Relaxed point defects in InSiTe3 (P-31m)

Each is one defect in a periodic cell, named by the atoms that it adds and removes. Nearby atoms may have rearranged, and its site needn't be the most stable one. Unless it was free, the lattice is the bulk crystal's, which may come from another functional.

Ga in place of one Te atom (GaIn10Si10Te29, charge -3), loosely relaxed in r2SCAN+rVV10:
50
Lattice="-3.5382 -6.1283 7.2124 -10.6146 6.1283 0 -10.6146 -6.1283 -7.2124" pbc="T T T"
Si -10.371 -6.112 -6.048
Te -11.78 -4.09 -5.388
Te -15.224 -2.059 -5.261
Ga -18.619 0.011 -5.024
Te -13.071 -10.198 -2.091
Te -19.98 -6.157 -2.126
Te -9.425 -4.112 -1.952
Te -16.457 -8.199 -1.932
Te -12.983 -6.133 -1.917
Te -16.459 -4.058 -1.925
Te -12.941 -2.07 -1.918
Te -5.895 -2.027 -1.875
Te -16.563 -0.013 -1.932
Te -9.465 0.023 -1.888
Te -12.971 2.073 -1.909
Te -20.115 -2.184 -1.841
Si -17.687 -6.139 -1.201
Si -14.16 -0.001 -1.171
Si -10.608 -6.176 -1.135
Si -7.082 0.051 -1.083
In -14.083 -8.266 -0.054
In -17.711 -10.145 0.015
In -21.37 -4.401 0.025
In -14.138 -4.108 -0.004
In -7.066 -4.104 -0.018
In -17.748 -2.101 -0.041
In -10.6 -2.02 -0.03
In -3.513 -2.013 0.016
In -10.532 2.141 -0.032
In -21.42 -7.874 0.058
Si -17.645 -6.13 1.116
Si -14.139 -0.007 1.136
Si -10.638 -6.14 1.176
Si -7.111 0.009 1.227
Te -15.223 -6.164 1.818
Te -11.766 4.11 1.832
Te -8.232 -6.156 1.889
Te -18.753 -4.052 1.931
Te -4.75 -4.079 1.887
Te -11.78 -4.003 1.878
Te -15.379 -2.059 1.859
Te -8.253 -2.135 1.884
Te -11.745 0.041 1.858
Te -4.695 0.001 1.921
Te -11.824 -8.18 1.959
Te -8.306 2.058 1.987
Te -13.128 -2.052 5.12
Te -6.025 -6.086 5.343
Te -9.533 -3.939 5.436
Si -14.21 0.02 6.06

Ga in place of one Te atom (GaIn10Si10Te29, charge -1), relaxed in r2SCAN+rVV10:
50
Lattice="-3.5382 -6.1283 7.2124 -10.6146 6.1283 0 -10.6146 -6.1283 -7.2124" pbc="T T T"
In -14.141 -4.054 -7.172
In -17.58 -2.062 -7.123
Ga -18.877 0.01 -6.183
Si -10.662 -6.135 -6.036
Te -11.811 -4.047 -5.297
Te -15.249 -2.046 -5.227
Te -13.098 -10.228 -1.978
Te -20.042 -6.123 -1.994
Te -16.492 -8.213 -1.906
Te -12.995 -6.135 -1.905
Te -16.468 -4.053 -1.908
Te -9.42 -4.088 -1.91
Te -12.934 -2.073 -1.882
Te -5.916 -2.07 -1.863
Te -16.559 0.012 -1.92
Te -9.482 0.005 -1.871
Te -12.968 2.076 -1.879
Te -20.068 -2.124 -1.85
Si -17.699 -6.133 -1.191
Si -14.161 0.004 -1.156
Si -10.621 -6.14 -1.116
Si -7.103 0.005 -1.08
In -14.091 -8.244 -0.045
In -14.122 -4.105 -0.002
In -7.085 -4.097 0.015
In -17.63 -2.047 -0.02
In -10.604 -2.013 0.03
In -10.562 2.113 -0.003
In -21.038 -4.065 0.138
In -3.563 -2.054 0.054
Si -17.64 -6.122 1.125
Si -10.625 -6.124 1.192
Si -14.138 0.006 1.155
Si -7.1 -0.003 1.232
Te -15.226 -6.16 1.838
Te -8.214 -6.158 1.896
Te -4.775 -4.086 1.928
Te -11.792 -4.015 1.916
Te -15.322 -2.069 1.898
Te -8.259 -2.114 1.932
Te -4.694 0.007 1.94
Te -11.744 0.052 1.899
Te -11.826 4.045 1.933
Te -11.806 -8.181 1.965
Te -18.714 -4.019 1.977
Te -8.284 2.065 1.982
Te -13.151 -2.066 5.217
Te -6.101 -6.124 5.345
Te -9.504 -4.004 5.385
Si -14.305 -0.007 6.069

Ga in place of one Te atom (GaIn10Si10Te29, charge +1), relaxed in r2SCAN+rVV10:
50
Lattice="-3.5382 -6.1283 7.2124 -10.6146 6.1283 0 -10.6146 -6.1283 -7.2124" pbc="T T T"
In -14.038 -4.14 -7.178
Si -10.321 -6.132 -5.737
Te -15.483 -2.057 -5.429
Te -11.779 -4.049 -5.254
Ga -18.46 -0.808 -4.427
Te -20.145 -6.109 -2.001
Te -19.999 -1.91 -2.01
Te -13.005 2.091 -1.952
Te -13.015 -10.186 -1.857
Te -16.53 -8.186 -1.932
Te -13.079 -6.134 -1.899
Te -16.6 -3.978 -1.913
Te -9.424 -4.001 -1.938
Te -13 -2.076 -1.944
Te -5.876 -2.098 -1.899
Te -9.506 0.041 -1.921
Te -16.571 0.023 -1.84
Si -17.744 -6.105 -1.228
Si -10.673 -6.033 -1.182
Si -14.149 0.014 -1.163
Si -7.097 -0.019 -1.204
In -21.182 -3.909 -0.277
In -14.223 -8.168 0.047
In -14.174 -4.068 -0.04
In -7.087 -4.024 0.02
In -10.653 -1.998 -0.034
In -3.506 -2.02 0.023
In -10.702 2.09 -0.012
In -17.677 -2.022 0.071
Si -17.781 -6.112 1.089
Si -10.619 -6.126 1.13
Si -14.18 0.029 1.148
Si -7.055 0.063 1.111
Te -11.8 -8.237 1.837
Te -19.123 -4.116 1.842
Te -8.288 2.184 1.796
Te -15.39 -6.083 1.875
Te -8.215 -6.12 1.879
Te -11.829 -4.056 1.883
Te -4.731 -4.013 1.914
Te -15.327 -2.082 1.915
Te -8.291 -1.989 1.882
Te -11.769 0.01 1.876
Te -4.686 0.034 1.911
Te -11.816 4.074 1.925
Te -9.288 -4.209 5.133
Te -12.974 -2.048 5.34
Te -5.795 -6.142 5.407
Si -14.059 -0.001 6.365
In -10.471 -2.284 6.822

Ga in place of one Te atom (GaIn10Si10Te29, charge +3), relaxed in r2SCAN+rVV10:
50
Lattice="-3.5382 -6.1283 7.2124 -10.6146 6.1283 0 -10.6146 -6.1283 -7.2124" pbc="T T T"
Si -10.562 -6.008 -5.834
Te -15.471 -2.157 -5.354
Te -11.87 -3.97 -5.223
Ga -8.535 -4.929 -4.547
Te -19.859 -1.964 -2.117
Te -20.129 -6.256 -2.034
Te -9.344 -4.115 -2.034
Te -13.027 -10.141 -1.899
Te -16.568 -8.227 -1.913
Te -13.056 -6.141 -1.929
Te -16.575 -4.063 -1.875
Te -5.82 -2.167 -1.943
Te -16.454 -0.024 -1.891
Te -9.489 -0.04 -1.92
Te -12.903 2.064 -1.862
Te -12.901 -2.118 -1.827
Si -10.626 -6.167 -1.271
Si -17.775 -6.152 -1.164
Si -7.077 -0.118 -1.222
Si -14.073 -0.016 -1.092
In -21.099 -3.945 -0.517
In -14.315 -8.109 -0.016
In -14.163 -4.123 0.011
In -6.933 -4.102 0.004
In -3.503 -2.075 0.021
In -17.597 -1.992 -0.039
In -3.552 1.969 -0.018
In -10.687 -1.823 0.139
In -10.609 2.046 0.059
Si -10.524 -6.135 1.056
Si -7.043 -0.056 1.092
Si -17.867 -6.161 1.158
Si -14.175 -0.024 1.223
Te -11.867 -8.248 1.689
Te -8.27 -2.142 1.828
Te -8.233 2.042 1.835
Te -8.153 -6.221 1.852
Te -15.451 -6.082 1.921
Te -19.414 -4.267 1.857
Te -11.782 -4.125 1.869
Te -4.66 -0.05 1.899
Te -4.683 -4.032 1.963
Te -15.338 -2.139 1.954
Te -11.786 0.061 2.028
Te -11.653 4.109 2.061
Te -9.328 -4.259 5.134
Te -5.784 -6.177 5.448
Te -12.93 -2.09 5.412
Si -14.002 0.015 6.267
In -10.443 -2.355 6.947

Ga in place of one Te atom (GaIn10Si10Te29, charge -2, atomic moments summing to 0.6 μB), loosely relaxed in r2SCAN+rVV10:
50
Lattice="-3.5382 -6.1283 7.2124 -10.6146 6.1283 0 -10.6146 -6.1283 -7.2124" pbc="T T T"
Si -10.427 -6.113 -5.948
Te -11.823 -4.058 -5.361
Te -15.29 -2.027 -5.299
Ga -18.634 0.007 -4.901
Te -19.929 -6.15 -2.163
Te -13.034 -10.229 -2.014
Te -9.419 -4.115 -1.951
Te -16.434 -8.212 -1.927
Te -12.985 -6.14 -1.913
Te -16.446 -4.04 -1.92
Te -20.088 -2.184 -1.867
Te -12.936 -2.067 -1.923
Te -5.896 -2.022 -1.881
Te -16.559 -0.001 -1.921
Te -9.478 0.027 -1.888
Te -12.984 2.082 -1.906
Si -10.599 -6.189 -1.152
Si -17.642 -6.135 -1.207
Si -14.153 -0.002 -1.161
Si -7.088 0.062 -1.108
In -17.712 -10.167 0.003
In -14.086 -8.251 -0.034
In -21.321 -7.862 0.006
In -21.318 -4.454 -0.017
In -14.119 -4.102 -0.012
In -7.066 -4.087 -0.019
In -17.741 -2.083 -0.032
In -10.595 -2.031 -0.029
In -3.536 -2.011 0.028
In -10.576 2.124 -0.02
Si -17.632 -6.12 1.11
Si -14.148 -0.007 1.148
Si -10.619 -6.177 1.16
Si -7.109 0.056 1.201
Te -15.225 -6.148 1.841
Te -11.801 -8.246 1.921
Te -8.216 -6.146 1.887
Te -18.821 -4.071 1.907
Te -4.752 -4.074 1.901
Te -11.771 -4.047 1.878
Te -15.356 -2.082 1.869
Te -8.25 -2.087 1.881
Te -11.747 0.011 1.87
Te -4.707 0.025 1.922
Te -8.306 2.14 1.938
Te -11.812 4.083 1.871
Te -13.059 -2.025 5.225
Te -5.997 -6.11 5.35
Te -9.506 -3.948 5.39
Si -14.213 0.017 6.154

Ga in place of one Te atom (GaIn10Si10Te29, atomic moments summing to 0.6 μB), loosely relaxed in r2SCAN+rVV10:
50
Lattice="-3.5382 -6.1283 7.2124 -10.6146 6.1283 0 -10.6146 -6.1283 -7.2124" pbc="T T T"
In -14.156 -4.071 -7.184
Ga -19.004 0.068 -6.408
Si -10.773 -6.148 -6.048
Te -11.857 -4.036 -5.283
Te -15.291 -2.016 -5.243
Te -19.967 -6.111 -2.02
Te -13.046 -10.303 -1.863
Te -16.463 -8.235 -1.893
Te -13.007 -6.151 -1.901
Te -9.434 -4.085 -1.91
Te -16.445 -4.038 -1.9
Te -20.038 -2.101 -1.902
Te -12.934 -2.065 -1.884
Te -5.941 -2.075 -1.866
Te -16.553 0.026 -1.911
Te -9.499 0.001 -1.88
Te -12.979 2.089 -1.875
Si -17.634 -6.132 -1.184
Si -10.624 -6.149 -1.135
Si -14.155 0.005 -1.143
Si -7.116 0.019 -1.108
In -21.037 -8.165 0.018
In -14.093 -8.234 -0.018
In -14.099 -4.101 0.001
In -7.101 -4.084 0.018
In -17.607 -2.02 -0.016
In -10.604 -2.032 0.027
In -10.599 2.079 0
In -20.911 -4.06 0.079
In -3.606 -2.063 0.056
Si -17.601 -6.125 1.133
Si -10.625 -6.161 1.175
Si -14.136 0.009 1.169
Si -7.112 0.039 1.203
Te -11.775 -8.26 1.924
Te -15.2 -6.157 1.872
Te -8.215 -6.155 1.88
Te -11.783 -4.055 1.929
Te -4.779 -4.088 1.944
Te -15.294 -2.08 1.913
Te -8.259 -2.076 1.934
Te -11.736 0.018 1.908
Te -4.713 0.027 1.923
Te -8.284 2.149 1.918
Te -11.875 4.014 1.949
Te -18.718 -4.037 1.98
Te -6.159 -6.148 5.285
Te -9.495 -4.011 5.323
Te -13.076 -2.013 5.321
Si -14.415 -0.02 6.075

Ga in place of one Te atom (GaIn10Si10Te29, charge +2, atomic moments summing to 0.6 μB), loosely relaxed in r2SCAN+rVV10:
50
Lattice="-3.5382 -6.1283 7.2124 -10.6146 6.1283 0 -10.6146 -6.1283 -7.2124" pbc="T T T"
Si -10.424 -6.123 -5.832
Te -11.808 -4.056 -5.272
Te -15.539 -2.027 -5.281
Ga -17.766 -0.045 -4.602
Te -19.954 -1.908 -2.054
Te -12.966 2.079 -1.956
Te -13.033 -10.149 -1.904
Te -16.569 -8.198 -1.86
Te -20.187 -6.133 -1.876
Te -13.068 -6.14 -1.875
Te -16.604 -4.041 -1.855
Te -9.438 -4.009 -1.89
Te -13.004 -2.117 -1.941
Te -5.881 -2.126 -1.871
Te -9.497 0.007 -1.91
Te -16.574 0.044 -1.834
Si -10.654 -6.074 -1.164
Si -14.125 -0.003 -1.203
Si -7.1 -0.045 -1.178
Si -17.779 -6.126 -1.105
In -21.182 -3.817 -0.334
In -3.448 1.889 -0.059
In -14.159 -4.091 0.008
In -3.503 -2.053 -0.007
In -17.689 -2.002 0.005
In -10.667 -2.02 -0.013
In -10.67 2.052 0.008
In -14.227 -8.161 0.055
In -7.127 -3.987 0.091
Si -14.195 0.01 1.118
Si -7.064 0.043 1.135
Si -10.611 -6.155 1.151
Si -17.767 -6.128 1.212
Te -11.781 -8.288 1.849
Te -8.263 2.166 1.832
Te -8.199 -6.152 1.888
Te -15.356 -6.104 1.94
Te -19.135 -4.122 1.916
Te -11.814 -4.09 1.925
Te -4.715 -4.017 1.905
Te -15.354 -2.094 1.893
Te -8.304 -1.99 1.948
Te -11.792 -0.018 1.875
Te -4.67 0.027 1.896
Te -11.77 4.055 1.956
Te -9.297 -4.219 5.162
Te -12.963 -2.101 5.33
Te -5.782 -6.196 5.353
Si -14.023 -0.008 6.259
In -10.502 -2.332 6.911
